Relaxed structures: Pnma Na2S5(110) on Pm-3m SrTiO3(100)

1 cell of Na2S5(110) on 6 of SrTiO3(100), with [001] along [011]; the film is strained by +1.8% and −3.9% in the plane and +1.4% along its normal. The learned potential PET-MAD placed the film on the substrate, for up to three pairs of terminations. DFT then relaxed up to 6 Å on each side of the interface, with the rest of the substrate held and the rest of the film rigid, and the same atoms of each slab alone.

The interface (24 Na, 90 O, 60 S, 30 Sr and 30 Ti atoms), relaxed in r2SCAN+rVV10:
234
Lattice="3.902 3.902 0 -11.7059 11.7059 0 0 0 53.76" pbc="T T F"
O 1.948 1.948 6.797
O -1.954 5.85 6.797
O 1.948 5.85 6.797
O -5.856 9.752 6.797
O -1.954 9.752 6.797
O -5.856 13.654 6.797
Sr 0.004 0.002 7.006
Sr -3.898 3.904 7.006
Sr 0.004 3.904 7.006
Sr -7.8 7.806 7.006
Sr -3.898 7.806 7.006
Sr -7.8 11.708 7.006
O -0.001 1.949 8.743
Ti -1.95 1.952 8.698
Ti 1.952 1.952 8.698
O -1.952 3.9 8.742
O 1.95 3.9 8.742
Ti -5.852 5.854 8.698
O -3.903 5.851 8.743
Ti -1.95 5.854 8.698
O -0.001 5.851 8.743
O -5.854 7.802 8.742
O -1.952 7.802 8.742
Ti -9.754 9.756 8.698
O -7.805 9.753 8.743
Ti -5.852 9.756 8.698
O -3.903 9.753 8.743
O -9.756 11.704 8.742
O -5.854 11.704 8.742
O -7.805 13.655 8.743
O 1.95 1.949 10.709
O -1.952 5.851 10.709
O 1.95 5.851 10.709
O -5.854 9.753 10.709
O -1.952 9.753 10.709
O -5.854 13.655 10.709
Sr 0.002 0.001 10.751
Sr -3.9 3.903 10.751
Sr 0.002 3.903 10.751
Sr -7.802 7.805 10.751
Sr -3.9 7.805 10.751
Sr -7.802 11.707 10.751
Ti -1.951 1.951 12.644
O 0 1.951 12.644
Ti 1.951 1.951 12.644
O -1.951 3.902 12.644
O 1.951 3.902 12.644
Ti -5.853 5.853 12.644
O -3.902 5.853 12.644
Ti -1.951 5.853 12.644
O 0 5.853 12.644
O -5.853 7.804 12.644
O -1.951 7.804 12.644
Ti -9.755 9.755 12.644
O -7.804 9.755 12.644
Ti -5.853 9.755 12.644
O -3.902 9.755 12.644
O -9.755 11.706 12.644
O -5.853 11.706 12.644
O -7.804 13.657 12.644
Sr 0 0 14.595
O -1.951 1.951 14.595
O 1.951 1.951 14.595
Sr -3.902 3.902 14.595
Sr 0 3.902 14.595
O -5.853 5.853 14.595
O -1.951 5.853 14.595
Sr -7.804 7.804 14.595
Sr -3.902 7.804 14.595
O -9.755 9.755 14.595
O -5.853 9.755 14.595
Sr -7.804 11.706 14.595
Ti -1.951 1.951 16.546
O 0 1.951 16.546
Ti 1.951 1.951 16.546
O -1.951 3.902 16.546
O 1.951 3.902 16.546
Ti -5.853 5.853 16.546
O -3.902 5.853 16.546
Ti -1.951 5.853 16.546
O 0 5.853 16.546
O -5.853 7.804 16.546
O -1.951 7.804 16.546
Ti -9.755 9.755 16.546
O -7.804 9.755 16.546
Ti -5.853 9.755 16.546
O -3.902 9.755 16.546
O -9.755 11.706 16.546
O -5.853 11.706 16.546
O -7.804 13.657 16.546
Sr 0 0 18.497
O -1.951 1.951 18.497
O 1.951 1.951 18.497
Sr -3.902 3.902 18.497
Sr 0 3.902 18.497
O -5.853 5.853 18.497
O -1.951 5.853 18.497
Sr -7.804 7.804 18.497
Sr -3.902 7.804 18.497
O -9.755 9.755 18.497
O -5.853 9.755 18.497
Sr -7.804 11.706 18.497
O -0.016 1.938 20.447
Ti -1.92 1.979 20.415
O -1.959 3.887 20.406
Ti -1.916 5.871 20.408
O -0.006 5.85 20.418
O -5.865 7.793 20.436
O -7.819 9.728 20.361
Ti -9.724 9.793 20.405
Ti -5.846 9.784 20.415
O -9.752 11.696 20.434
O -5.879 11.695 20.447
Ti 1.979 1.985 20.48
O 1.932 3.902 20.451
O -3.907 5.826 20.45
Ti -5.82 5.877 20.456
O -1.977 7.782 20.452
O -3.935 9.749 20.477
O -7.8 13.657 20.473
O 1.922 1.935 22.397
O -1.895 5.753 22.375
O 1.913 5.876 22.415
Sr -7.779 7.803 22.413
O -6.027 9.742 22.397
O -1.965 9.749 22.378
O -9.641 9.752 22.385
Sr 0.034 0.06 22.503
Sr -3.874 3.915 22.453
Sr 0.068 3.902 22.488
Sr -3.891 7.848 22.479
Sr -7.806 11.778 22.461
Ti -1.86 5.867 24.192
O -1.996 7.737 24.198
Ti -9.72 9.836 24.207
Ti -5.849 9.838 24.232
O -4.004 9.812 24.209
O -7.806 13.664 24.24
O -0.036 1.941 24.31
Ti -1.874 2.025 24.256
O 1.944 3.882 24.312
O -3.926 5.816 24.257
Ti -5.736 5.879 24.286
O -5.906 7.758 24.338
O -9.755 11.666 24.299
O -5.921 11.693 24.313
Ti 2.039 2.054 24.376
O -2.002 3.873 24.371
O -0.037 5.817 24.401
O -7.87 9.658 24.56
Na -3.822 11.61 25.813
S -3.773 8.035 26.476
S -2.161 9.296 26.826
S -9.665 13.4 26.938
S -6.138 10.365 27.188
S -5.225 8.574 27.813
Na -9.044 10.78 27.756
Na -1.003 6.953 27.921
S -8.267 14.583 27.865
S 2.716 4.821 28.088
S -5.182 11.859 28.274
S -0.508 4.497 29.112
Na -2.972 10.165 29.336
S -3.792 6.407 29.43
Na 1.025 2.018 29.738
S 1.42 4.867 29.718
S -4.373 4.574 30.16
S -8.777 11.646 30.459
S -4.025 7.848 30.895
S -5.98 8.582 30.866
Na -5.989 11.491 31.202
Na -2.058 3.501 31.309
S -9.689 10.423 31.858
S -7.131 7.326 32.018
S -7.78 14.881 32.068
S 0.269 2.582 32.602
S -1.681 6.15 32.578
Na -1.44 9.082 32.632
S 0.124 6.617 33.443
Na -8.938 12.675 33.428
S -0.154 0.784 33.491
S -3.162 6.363 34.009
S -6.822 10.897 34.026
S -3.815 8.352 34.088
Na 1.132 4.262 34.724
Na -6.666 8.163 34.726
S -2.604 9.328 35.427
S -5.612 11.888 35.357
S -6.269 13.873 35.447
S -1.488 3.84 35.953
Na -0.495 7.552 36.029
S -9.553 13.633 36.014
S -1.894 2.038 36.841
Na -7.982 11.135 36.822
S -7.745 14.071 36.883
S -1.64 5.343 37.383
S -6.191 8.987 37.432
S -3.603 6.025 37.503
Na 0.456 1.042 38.123
Na -3.442 8.842 38.123
S -4.591 4.785 38.812
S -7.182 7.76 38.753
S -5.24 12.341 38.862
S 0.86 3.61 39.373
Na 1.101 6.542 39.427
S -8.896 11.748 39.396
S 2.664 4.076 40.238
Na -6.397 10.135 40.222
S -9.32 9.95 40.285
S -0.622 3.822 40.803
S -4.281 8.357 40.82
S -1.275 5.812 40.882
Na -4.114 5.639 41.514
Na -8.066 13.48 41.507
S 0.001 6.811 42.143
S -3.062 9.4 42.112
S -3.711 11.38 42.196
S -6.998 11.153 42.744
S 1.067 1.37 42.888
Na 2.083 5 42.945
Na -5.457 8.688 43.579
S -5.201 11.587 43.638
S -11.113 11.239 43.657
S 0.831 2.848 44.337
S -1.149 3.559 44.307
S -3.783 6.472 44.325
Na -0.961 6.38 44.684
Na -8.755 10.375 44.719
S -2.929 9.864 45.631
S -2.271 2.558 45.662
S -4.825 5.29 45.661
S -6.598 9.284 46.151
Na -4.381 7.801 46.765
S -7.161 7.499 47.003

The strained slab of Pnma Na2S5(110) alone (24 Na and 60 S atoms), relaxed in r2SCAN+rVV10:
84
Lattice="3.902 3.902 0 -11.7059 11.7059 0 0 0 34.56" pbc="T T F"
S -4.142 8.442 6.685
Na -3.826 11.235 6.883
S -2.348 8.983 7.539
S -6.339 10.718 8.04
S -9.088 13.272 8.024
S -5.662 8.729 8.065
Na -1.237 6.788 8.965
Na -9.212 10.716 9.016
S 2.918 4.662 9.374
S -5.137 11.778 9.354
S -8.11 14.388 9.425
S -0.418 4.43 10.04
S -3.957 6.452 10.06
Na -2.941 10.079 10.118
Na 1.166 1.992 10.747
S 1.433 4.872 10.825
S -4.381 4.646 10.954
S -4.138 7.934 11.502
S -6.117 8.577 11.571
S -8.713 11.598 11.571
Na -2.052 3.535 12.173
Na -5.984 11.433 12.19
S -7.149 7.36 12.878
S -9.736 10.35 12.863
S -7.798 14.915 12.928
S -1.698 6.184 13.438
S 0.252 2.617 13.461
Na -1.457 9.117 13.492
S 0.106 6.651 14.303
Na -8.956 12.71 14.288
S -0.172 0.819 14.351
S -3.18 6.397 14.869
S -3.833 8.387 14.947
S -6.839 10.932 14.886
Na 1.114 4.296 15.584
Na -6.684 8.198 15.585
S -5.63 11.923 16.217
S -2.622 9.363 16.287
S -6.286 13.908 16.307
S -1.506 3.875 16.812
Na -0.513 7.587 16.889
S -9.57 13.668 16.874
S -1.912 2.072 17.701
Na -8 11.17 17.682
S -7.763 14.105 17.743
S -1.658 5.378 18.242
S -6.208 9.022 18.292
S -3.621 6.059 18.363
Na 0.439 1.076 18.983
Na -3.46 8.877 18.983
S -7.2 7.795 19.613
S -4.608 4.82 19.672
S -5.258 12.375 19.722
S 0.842 3.644 20.232
Na 1.083 6.576 20.287
S -8.914 11.782 20.256
S 2.646 4.111 21.098
S -9.337 9.985 21.145
Na -6.415 10.169 21.082
S -0.639 3.857 21.663
S -1.293 5.847 21.742
S -4.299 8.392 21.68
Na -4.132 5.673 22.374
Na -8.083 13.514 22.367
S -0.016 6.845 23.003
S -3.08 9.434 22.972
S -3.728 11.414 23.056
S -7.016 11.187 23.604
S 1.05 1.405 23.748
Na 2.065 5.035 23.805
Na -5.475 8.723 24.439
S -11.131 11.273 24.517
S -5.218 11.622 24.498
S 0.813 2.883 25.197
S -1.166 3.594 25.167
S -3.801 6.506 25.184
Na -0.979 6.414 25.544
Na -8.773 10.41 25.579
S -2.288 2.593 26.521
S -4.843 5.325 26.52
S -2.946 9.899 26.491
S -6.616 9.319 27.011
Na -4.399 7.836 27.625
S -7.178 7.534 27.862

The interface (24 Na, 90 O, 60 S, 30 Sr and 30 Ti atoms), relaxed in r2SCAN+rVV10:
234
Lattice="3.902 3.902 0 -11.7059 11.7059 0 0 0 53.76" pbc="T T F"
O 0.046 1.979 6.616
O -1.913 3.936 6.609
O 1.989 3.936 6.609
O -3.856 5.881 6.616
O 0.046 5.881 6.616
O -5.815 7.838 6.609
O -1.913 7.838 6.609
O -7.758 9.783 6.616
O -3.856 9.783 6.616
O -9.717 11.74 6.609
O -5.815 11.74 6.609
O -7.758 13.685 6.616
Ti 1.89 1.905 6.703
Ti -2.012 5.807 6.703
Ti 1.89 5.807 6.703
Ti -5.914 9.709 6.703
Ti -2.012 9.709 6.703
Ti -5.914 13.611 6.703
Sr -0.035 3.886 8.444
Sr 3.867 3.886 8.444
Sr -3.937 7.788 8.444
Sr -0.035 7.788 8.444
Sr -7.839 11.69 8.444
Sr -3.937 11.69 8.444
O -1.932 1.957 8.544
O -5.834 5.859 8.544
O -1.932 5.859 8.544
O -9.736 9.761 8.544
O -5.834 9.761 8.544
O -9.736 13.663 8.544
Ti 1.908 1.948 10.512
O 0.022 1.952 10.494
O -1.923 3.902 10.495
O 1.979 3.902 10.495
Ti -1.994 5.85 10.512
Ti 1.908 5.85 10.512
O -3.88 5.854 10.494
O 0.022 5.854 10.494
O -5.825 7.804 10.495
O -1.923 7.804 10.495
O -7.782 9.755 10.494
Ti -5.896 9.752 10.512
O -3.88 9.755 10.494
Ti -1.994 9.752 10.512
O -9.727 11.706 10.495
O -5.825 11.706 10.495
O -7.782 13.658 10.494
Ti -5.896 13.654 10.512
Sr 0 0 12.433
O -1.951 1.951 12.433
O 1.951 1.951 12.433
Sr -3.902 3.902 12.433
Sr 0 3.902 12.433
O -5.853 5.853 12.433
O -1.951 5.853 12.433
Sr -7.804 7.804 12.433
Sr -3.902 7.804 12.433
O -9.755 9.755 12.433
O -5.853 9.755 12.433
Sr -7.804 11.706 12.433
Ti -1.951 1.951 14.384
O 0 1.951 14.384
Ti 1.951 1.951 14.384
O -1.951 3.902 14.384
O 1.951 3.902 14.384
Ti -5.853 5.853 14.384
O -3.902 5.853 14.384
Ti -1.951 5.853 14.384
O 0 5.853 14.384
O -5.853 7.804 14.384
O -1.951 7.804 14.384
Ti -9.755 9.755 14.384
O -7.804 9.755 14.384
Ti -5.853 9.755 14.384
O -3.902 9.755 14.384
O -9.755 11.706 14.384
O -5.853 11.706 14.384
O -7.804 13.657 14.384
Sr 0 0 16.335
O -1.951 1.951 16.335
O 1.951 1.951 16.335
Sr -3.902 3.902 16.335
Sr 0 3.902 16.335
O -5.853 5.853 16.335
O -1.951 5.853 16.335
Sr -7.804 7.804 16.335
Sr -3.902 7.804 16.335
O -9.755 9.755 16.335
O -5.853 9.755 16.335
Sr -7.804 11.706 16.335
Ti -1.951 1.951 18.286
O 0 1.951 18.286
Ti 1.951 1.951 18.286
O -1.951 3.902 18.286
O 1.951 3.902 18.286
Ti -5.853 5.853 18.286
O -3.902 5.853 18.286
Ti -1.951 5.853 18.286
O 0 5.853 18.286
O -5.853 7.804 18.286
O -1.951 7.804 18.286
Ti -9.755 9.755 18.286
O -7.804 9.755 18.286
Ti -5.853 9.755 18.286
O -3.902 9.755 18.286
O -9.755 11.706 18.286
O -5.853 11.706 18.286
O -7.804 13.657 18.286
Sr -0.002 0.002 20.186
O -1.944 1.948 20.209
Sr 0.01 3.891 20.189
O -1.983 5.887 20.246
Sr -3.912 7.81 20.189
Sr 0.008 7.792 20.2
O -5.853 9.76 20.209
Sr -7.819 11.723 20.191
Sr -3.923 11.724 20.185
O -9.746 13.651 20.221
O -5.864 13.666 20.223
O -1.919 9.718 20.252
O -1.945 3.9 22.145
O 0.006 5.868 22.143
O -5.864 7.804 22.136
O -3.906 9.766 22.15
O 0 1.945 22.165
Ti 1.948 1.954 22.243
O 1.946 3.906 22.163
Ti -1.952 5.844 22.233
Ti 1.955 5.845 22.216
Ti -9.78 9.783 22.242
O -7.813 9.755 22.155
Ti -5.897 9.79 22.203
Ti -1.972 9.763 22.219
O -9.752 11.713 22.204
O -5.865 11.713 22.167
O -7.806 13.676 22.205
O -3.908 5.852 22.286
O -1.964 7.81 22.289
Sr 0.013 3.886 23.928
Sr -4.018 7.888 23.874
Sr -3.944 11.744 23.887
Sr -0.01 0.015 23.981
Sr 0.047 7.736 23.973
Sr -7.809 11.725 24.035
O -1.94 1.945 24.117
O 1.921 1.989 24.122
O -1.797 5.711 24.142
O -9.731 9.741 24.129
O -5.862 9.739 24.096
O -5.963 5.977 24.203
S -2.754 6.487 26.263
Na -2.208 9.604 26.361
S -0.926 7.232 26.935
S -8.151 11.556 27.155
S -4.852 8.975 27.394
S -4.147 7.054 27.78
Na -7.827 9.05 28.223
S -6.913 12.697 28.332
Na 0.096 5.106 28.396
S -7.586 14.668 28.389
S -3.781 10.209 28.682
S 0.825 2.631 29.229
S -2.613 4.755 29.464
Na -1.638 8.411 29.478
S 2.703 3.134 29.913
Na -9.32 11.959 29.956
S 0.885 6.843 30.347
S -7.404 9.964 30.804
S -2.759 6.221 30.937
S -4.718 6.899 31.002
Na -0.711 1.796 31.493
Na -4.645 9.778 31.482
S -8.367 8.696 32.126
S -1.897 9.54 32.212
S -6.448 13.193 32.262
S -0.348 4.462 32.773
Na -0.107 7.394 32.827
S -10.104 12.6 32.796
S 1.456 4.928 33.638
Na -7.605 10.987 33.622
S -10.528 10.802 33.685
S -1.83 4.675 34.203
S -5.489 9.209 34.22
S -2.483 6.664 34.282
Na 2.464 2.574 34.918
Na -5.333 6.475 34.92
S -1.272 7.64 35.622
S -4.28 10.2 35.551
S -4.936 12.185 35.641
S -0.155 2.152 36.147
Na 0.837 5.864 36.224
S -8.22 11.945 36.208
S 3.34 4.252 37.035
Na -6.65 9.447 37.017
S -6.413 12.383 37.077
S -0.308 3.655 37.577
S -4.858 7.299 37.626
S -2.271 4.337 37.698
Na -2.11 7.154 38.318
Na -9.917 11.059 38.318
S -5.85 6.072 38.948
S 0.644 6.999 39.007
S -3.908 10.652 39.057
Na 2.433 4.854 39.621
S -7.564 10.06 39.59
S -9.514 13.627 39.567
Na -5.065 8.447 40.417
S -7.71 14.094 40.432
S -7.987 8.262 40.48
S 0.711 2.134 40.998
S -2.949 6.669 41.015
S 0.058 4.124 41.077
Na -2.782 3.95 41.709
Na -6.733 11.792 41.702
S 1.334 5.122 42.337
S -1.73 7.712 42.306
S -2.378 9.692 42.391
S -5.666 9.465 42.938
S -9.306 11.388 43.082
Na -8.291 15.018 43.139
Na -4.125 7 43.774
S -3.868 9.899 43.833
S -5.879 13.453 43.852
S 0.184 1.871 44.502
S -2.451 4.784 44.519
S -9.543 12.866 44.532
Na 0.372 4.691 44.879
Na -7.423 8.687 44.914
S -1.596 8.176 45.826
S -3.493 3.602 45.855
S 2.964 4.772 45.856
S -5.266 7.596 46.346
Na -3.049 6.113 46.96
S -1.926 9.713 47.197
